Crystal record: Lu4SnTe4 (C2/m)

This crystal was derived from Y4SnTe4 (C2/m; itself a constructed crystal) by replacing Y by Lu.

r2SCAN: meta-GGA DFT (VASP), gave the structure
PBEsol: plane-wave DFT (VASP), relaxed for itself
PET-OMAD-S: machine-learned potential, relaxed for itself

Computing times, on virtual CPUs of a shared Intel Xeon server
Method | k-points | One run
r2SCAN (VASP) | 8×8×8 | 6.2 min on 16 CPUs
PBEsol (VASP) | 8×8×8 | 4.7 min on 16 CPUs
PET-OMAD-S | n/a | under 1 s on 1 CPU
One run is the wall time to compute the 9-atom cell from scratch, at fixed geometry with those k-points, plus any analysis of its bands, orbitals and charges, which differs between methods.

The density of states is a broadened average over interpolated bands, and can be 20% or more from the value at the Fermi level itself.

{"space_group": "C2/m (No. 12)", "abc_angstrom": [14.345, 4.295, 10.563], "angles": [90, 120.08, 90], "sites": [["Lu", "4i", 0.1974, 0, 0.2989], ["Lu", "4i", 0.4065, 0, 0.0994], ["Sn", "2a", 0, 0, 0], ["Te", "4i", 0.1976, 0, 0.8006], ["Te", "4i", 0.3962, 0, 0.5981]]}

At 0 K, PET-OMAD-S finds a vibration that is very soft or unstable.

Method | Formation energy (eV/atom) | Volume per atom (Å³) | Bulk modulus (GPa) | Density of states at E_F (states/eV per atom)
r2SCAN | −1.367 | 31.28 | n/a | 0.07
PBEsol | −1.141 | 29.58 | n/a | 0.16
PET-OMAD-S | −1.007 | 30.33 | 27 | n/a

It has no band gap in r2SCAN, and the states at the Fermi level are mainly Lu d.